Relaxed structures: P63/mmc LiNbO2(0001) on P42/mnm MgF2(100)

10 cells of LiNbO2(0001) on 5 of MgF2(100), with [4-510] along [012]; the film is strained by −0.7% and −3.8% in the plane and +0.9% along its normal. The learned potential PET-MAD placed the film on the substrate, for up to three pairs of terminations. DFT then relaxed up to 6 Å on each side of the interface, with the rest of the substrate held and the rest of the film rigid, and the same atoms of each slab alone.

The strained slab of P63/mmc LiNbO2(0001) alone (40 Li, 40 Nb and 80 O atoms), relaxed in r2SCAN+rVV10:
160
Lattice="-6.0533 4.5863 0 -3.0267 -9.1727 0 0 0 33.6" pbc="T T F"
Li -4.322 -6.516 6.698
Li -4.927 -3.764 6.698
Li -5.533 -1.012 6.698
Li -0.69 -0.095 6.698
Li -6.138 1.74 6.698
O -2.764 -6.227 7.648
O -5.429 -5.308 7.58
O -8.212 -4.393 7.648
O -3.37 -3.475 7.648
O -6.034 -2.556 7.58
O -1.191 -1.639 7.58
O -3.975 -0.723 7.648
O -6.639 0.196 7.58
O -1.797 1.113 7.58
O -4.58 2.028 7.648
Nb -5.977 -6.843 8.927
Nb -6.582 -4.091 8.927
Nb -1.74 -3.174 8.927
Nb -7.188 -1.339 8.927
Nb -2.345 -0.422 8.927
Nb -3.235 -7.756 8.977
Nb -3.841 -5.004 8.977
Nb -4.446 -2.252 8.977
Nb -5.051 0.499 8.977
Nb -5.657 3.251 8.977
O -2.727 -6.224 10.309
O -5.474 -5.311 10.284
O -8.175 -4.389 10.309
O -3.332 -3.472 10.309
O -6.079 -2.559 10.284
O -1.237 -1.642 10.284
O -3.938 -0.72 10.309
O -6.685 0.193 10.284
O -1.842 1.11 10.284
O -4.543 2.032 10.309
Li -4.361 -6.543 11.57
Li -7.071 -5.622 11.569
Li -2.228 -4.705 11.569
Li -4.966 -3.791 11.57
Li -7.676 -2.87 11.569
Li -2.833 -1.953 11.569
Li -5.572 -1.04 11.57
Li -0.729 -0.122 11.57
Li -3.439 0.799 11.569
Li -6.177 1.712 11.57
O -3.245 -7.775 12.846
O -5.969 -6.857 12.846
O -3.851 -5.023 12.846
O -6.575 -4.106 12.846
O -1.732 -3.188 12.846
O -4.456 -2.271 12.846
O -7.18 -1.354 12.846
O -2.337 -0.437 12.846
O -5.061 0.481 12.846
O -5.667 3.232 12.846
Nb -2.741 -6.237 14.185
Nb -5.465 -5.32 14.185
Nb -8.189 -4.403 14.185
Nb -3.346 -3.485 14.185
Nb -6.07 -2.568 14.185
Nb -1.228 -1.651 14.185
Nb -3.952 -0.734 14.185
Nb -6.676 0.184 14.185
Nb -1.833 1.101 14.185
Nb -4.557 2.018 14.185
O -3.245 -7.774 15.524
O -5.969 -6.856 15.524
O -3.851 -5.022 15.524
O -6.575 -4.104 15.524
O -1.732 -3.187 15.524
O -4.456 -2.27 15.524
O -7.18 -1.353 15.524
O -2.337 -0.435 15.524
O -5.061 0.482 15.524
O -5.667 3.234 15.524
Li -4.355 -6.546 16.799
Li -7.079 -5.628 16.799
Li -2.236 -4.711 16.799
Li -4.96 -3.794 16.799
Li -7.684 -2.877 16.799
Li -2.842 -1.959 16.799
Li -5.566 -1.042 16.799
Li -0.723 -0.125 16.799
Li -3.447 0.793 16.799
Li -6.171 1.71 16.799
O -2.741 -6.236 18.076
O -5.465 -5.318 18.076
O -8.189 -4.401 18.076
O -3.346 -3.484 18.076
O -6.07 -2.567 18.076
O -1.227 -1.649 18.076
O -3.951 -0.732 18.076
O -6.675 0.185 18.076
O -1.833 1.102 18.076
O -4.557 2.02 18.076
Nb -3.245 -7.772 19.415
Nb -5.969 -6.854 19.415
Nb -3.851 -5.02 19.415
Nb -6.575 -4.103 19.415
Nb -1.732 -3.186 19.415
Nb -4.456 -2.268 19.415
Nb -7.18 -1.351 19.415
Nb -2.337 -0.434 19.415
Nb -5.061 0.484 19.415
Nb -5.667 3.235 19.415
O -2.74 -6.236 20.754
O -5.464 -5.319 20.754
O -8.188 -4.401 20.754
O -3.345 -3.484 20.754
O -6.069 -2.567 20.754
O -1.226 -1.65 20.754
O -3.95 -0.732 20.754
O -6.674 0.185 20.754
O -1.832 1.102 20.754
O -4.556 2.019 20.754
Li -4.367 -6.554 22.03
Li -7.078 -5.63 22.025
Li -2.235 -4.713 22.025
Li -4.972 -3.803 22.03
Li -7.683 -2.879 22.025
Li -2.84 -1.961 22.025
Li -5.577 -1.051 22.03
Li -0.735 -0.133 22.03
Li -3.446 0.79 22.025
Li -6.183 1.701 22.03
O -3.263 -7.782 23.27
O -5.959 -6.859 23.302
O -3.868 -5.031 23.27
O -6.564 -4.107 23.302
O -1.721 -3.19 23.302
O -4.474 -2.279 23.27
O -7.169 -1.356 23.302
O -2.327 -0.438 23.302
O -5.079 0.473 23.27
O -5.684 3.225 23.27
Nb -2.754 -6.244 24.599
Nb -8.202 -4.409 24.599
Nb -3.36 -3.492 24.599
Nb -3.965 -0.74 24.599
Nb -4.57 2.011 24.599
Nb -5.457 -5.323 24.655
Nb -6.063 -2.571 24.655
Nb -1.22 -1.654 24.655
Nb -6.668 0.18 24.655
Nb -1.825 1.097 24.655
O -3.231 -7.777 25.926
O -3.837 -5.025 25.926
O -4.442 -2.273 25.926
O -5.047 0.478 25.926
O -5.653 3.23 25.926
O -5.997 -6.86 25.993
O -6.602 -4.109 25.993
O -1.759 -3.191 25.993
O -7.207 -1.357 25.993
O -2.365 -0.44 25.993
Li -7.127 -5.655 26.845
Li -2.284 -4.738 26.845
Li -7.732 -2.904 26.845
Li -2.89 -1.986 26.845
Li -3.495 0.766 26.845
